Relaxed surfaces of BaGeTeO6 (P312)

Miller indices refer to the conventional cell with roughly a = 5.1 Å, c = 5.8 Å. A slab's termination, or an adsorbate's site, needn't be the most stable one. Unless it was free, the lattice is the bulk crystal's, which may come from another functional.

A (11-22) slab (6 Ba, 6 Ge, 36 O and 6 Te atoms), relaxed in r2SCAN+rVV10:
54
Lattice="7.7285 0 0 0 8.8298 0 0 0 25.9412" pbc="T T F"
O 2.792 4.47 7.715
O 0.648 1.893 7.971
O 0.372 6.647 8.055
O 3.354 6.994 8.246
O 3.561 1.873 8.271
Ba 6.145 4.582 8.28
Ge 1.828 5.885 8.533
Te 2.005 2.938 8.569
O 0.837 4.313 9.219
O 5.054 8.816 9.725
Ba 7.716 8.672 9.859
Ge 3.963 1.471 10.092
O 5.388 2.744 10.071
O 5.25 6.092 10.101
Te 3.799 7.377 10.07
O 2.235 6.237 10.295
O 2.678 0.076 10.38
O 2.497 2.658 10.364
O 6.753 4.507 11.728
O 4.263 1.628 11.952
O 7.118 1.73 12.017
Te 5.634 2.966 11.999
Ge 5.498 5.902 12.032
O 4.083 7.136 11.969
O 6.913 7.171 12.028
Ba 1.673 4.442 12.133
O 4.359 4.403 12.259
O 0.685 8.818 13.682
Ba 3.371 0.027 13.808
Ge 7.275 1.487 13.909
O 5.859 2.756 13.913
O 5.654 6.145 13.924
Te 7.139 7.381 13.942
O 0.961 2.721 13.972
O 0.781 6.043 13.989
O 6.02 0.092 14.213
O 2.809 1.822 15.646
O 2.366 4.491 15.561
O 2.547 7.073 15.577
O 7.523 1.677 15.841
Ge 1.081 5.886 15.849
Te 1.245 2.962 15.871
O 7.385 7.159 15.87
Ba 5.057 4.257 16.082
O 7.719 4.401 16.216
O 4.207 8.728 16.722
Ge 3.216 1.47 17.408
Te 3.039 7.353 17.373
Ba 6.627 0.167 17.661
O 1.69 2.579 17.696
O 1.483 6.288 17.671
O 4.672 2.232 17.886
O 4.396 6.308 17.97
O 2.252 0.055 18.226

A (2-1-12) slab (6 Ba, 6 Ge, 36 O and 6 Te atoms), relaxed in r2SCAN+rVV10:
54
Lattice="7.7285 0 0 0 8.8298 0 0 0 27.6808" pbc="T T F"
O 2.143 4.438 8.111
O 3.977 2.362 8.706
O 4.038 6.431 8.827
Ba 5.929 4.626 9.193
Te 2.377 2.998 9.327
Ge 2.501 5.868 9.359
O 0.474 2.739 9.481
O 0.615 6.087 9.456
O 0.072 0.009 9.754
O 2.875 4.409 10.505
Ba 4.507 8.78 10.507
O 2.322 1.615 10.664
O 2.394 7.186 10.732
Ge 0.437 1.449 10.933
Te 0.49 7.365 10.929
O 6.345 1.761 11.345
O 6.355 6.987 11.28
O 6.143 4.42 11.737
O 0.721 0.02 12.111
O 0.649 2.673 12.4
O 0.624 6.132 12.425
Te 6.536 2.935 12.906
Ge 6.554 5.864 12.893
Ba 2.557 4.43 13.102
O 4.727 6.058 13.35
O 4.689 2.742 13.409
O 4.421 0.002 13.615
O 6.995 4.417 14.065
O 6.689 1.643 14.331
O 6.727 7.157 14.272
Ba 1.13 0.015 14.579
Ge 4.862 1.45 14.787
Te 4.88 7.349 14.775
O 3.064 1.717 15.256
O 3.039 7.088 15.281
O 2.967 4.435 15.57
O 5.273 0.005 15.943
O 5.071 6.176 16.336
O 5.062 2.572 16.401
Ge 3.25 5.864 16.747
Te 3.198 2.95 16.752
O 1.294 2.771 16.949
O 1.366 6.03 17.016
Ba 6.909 4.365 17.174
O 0.813 8.824 17.176
O 3.616 4.424 17.927
O 3.072 1.672 18.225
O 3.213 7.154 18.2
Ge 1.187 1.453 18.322
Te 1.31 7.412 18.353
Ba 5.487 0.211 18.488
O 7.378 2.016 18.854
O 7.439 6.777 18.974
O 1.545 0.023 19.57

A (0001) slab (6 Ba, 6 Ge, 36 O and 6 Te atoms), relaxed in r2SCAN+rVV10:
54
Lattice="5.0979 0 0 0 8.8298 0 0 0 33.2262" pbc="T T F"
Ba 0.037 8.819 8.314
O 1.529 2.657 9.685
O 4.48 4.384 9.735
O 1.541 6.216 9.659
O 4.09 7.159 9.73
O 2.043 8.826 9.675
O 4.141 1.678 9.751
Te 2.539 1.507 10.828
Ge 0.016 2.975 10.779
Te 0.01 5.851 10.765
Ge 2.533 7.325 10.815
O 0.958 1.716 11.902
O 3.564 2.725 11.893
O 0.622 4.398 11.883
O 3.529 6.125 11.87
O 0.984 7.125 11.88
O 3.095 8.811 11.878
Ba 2.562 4.431 13.71
Ba 5.084 8.814 13.705
O 4.135 1.714 15.524
O 1.555 2.725 15.527
O 4.52 4.396 15.535
O 1.573 6.131 15.531
O 4.091 7.126 15.528
O 1.97 8.813 15.52
Te 2.553 1.472 16.606
Ge 0.006 2.943 16.613
Te 5.094 5.887 16.621
Ge 2.543 7.358 16.613
O 0.976 1.716 17.695
O 3.556 2.711 17.698
O 0.579 4.398 17.706
O 3.512 6.129 17.702
O 0.994 7.14 17.699
O 3.127 8.811 17.692
Ba 5.085 0.016 19.516
Ba 2.562 4.399 19.521
O 1.564 2.71 21.346
O 4.552 4.397 21.348
O 1.591 6.131 21.324
O 4.083 7.14 21.333
O 1.927 8.813 21.343
O 4.118 1.71 21.356
Ge 0.016 2.91 22.411
Te 0.01 5.922 22.398
Ge 2.533 7.39 22.447
Te 2.539 1.436 22.461
O 3.557 2.744 23.496
O 3.506 6.093 23.475
O 1.02 7.071 23.541
O 3.166 8.799 23.491
O 1.008 1.801 23.567
O 0.506 4.411 23.551
Ba 2.512 4.404 24.913

A (11-22) slab (9 Ba, 9 Ge, 54 O and 9 Te atoms), relaxed in r2SCAN+rVV10 with the first 27 atoms held:
81
Lattice="7.7285 0 0 0 8.8298 0 0 0 31.6885" pbc="T T F"
O 0.696 0.018 13.647
Ba 3.363 0 13.928
Ge 7.227 1.472 13.928
O 0.954 2.7 13.941
O 5.771 2.7 13.916
O 5.751 6.112 13.892
Te 7.227 7.358 13.928
O 0.974 6.112 13.965
O 6.029 0.018 14.21
O 2.377 4.433 15.563
O 7.432 1.697 15.808
Te 1.18 2.943 15.844
Ba 5.044 4.415 15.844
Ge 1.18 5.887 15.844
O 7.453 7.114 15.832
O 2.656 1.697 15.88
O 2.635 7.114 15.857
O 7.711 4.433 16.125
O 4.059 0.018 17.479
O 1.406 2.7 17.747
O 1.385 6.112 17.724
Ba 6.725 0 17.76
Ge 2.861 1.472 17.76
O 4.317 2.7 17.773
O 4.337 6.112 17.796
Te 2.861 7.358 17.76
O 1.664 0.018 18.041
O 2.793 4.459 7.715
O 0.603 1.92 7.937
O 0.394 6.662 8.082
O 3.524 1.845 8.267
Ba 6.144 4.564 8.289
O 3.378 6.975 8.264
Te 1.981 2.929 8.55
Ge 1.845 5.882 8.547
O 0.834 4.316 9.216
O 5.041 8.818 9.739
Ba 7.706 8.683 9.867
Ge 3.914 1.447 10.099
O 5.321 2.738 10.079
O 5.274 6.089 10.11
Te 3.811 7.363 10.093
O 2.277 6.195 10.314
O 2.657 0.037 10.377
O 2.431 2.61 10.35
O 6.733 4.458 11.726
O 4.19 1.614 11.966
O 7.057 1.706 12.027
Te 5.576 2.94 12.004
Ge 5.533 5.894 12.02
O 6.99 7.124 12.013
O 4.132 7.156 11.991
Ba 1.645 4.404 12.105
O 4.346 4.416 12.284
O 5.742 4.416 19.404
Ba 0.714 4.404 19.584
O 5.898 1.614 19.722
O 3.031 1.706 19.661
Te 4.512 2.94 19.685
Ge 4.555 5.894 19.669
O 3.098 7.124 19.676
O 5.956 7.156 19.697
O 3.355 4.458 19.963
O 7.431 0.037 21.312
O 7.657 2.61 21.338
O 0.083 6.195 21.375
Ge 6.174 1.447 21.589
O 4.768 2.738 21.61
O 4.814 6.089 21.578
Te 6.277 7.363 21.596
Ba 2.382 8.683 21.821
O 5.047 8.818 21.949
O 1.525 4.316 22.472
Te 0.378 2.929 23.139
Ge 0.515 5.882 23.141
O 6.564 1.845 23.422
Ba 3.944 4.564 23.4
O 6.71 6.975 23.425
O 1.965 6.662 23.606
O 1.756 1.92 23.752
O 7.295 4.459 23.973
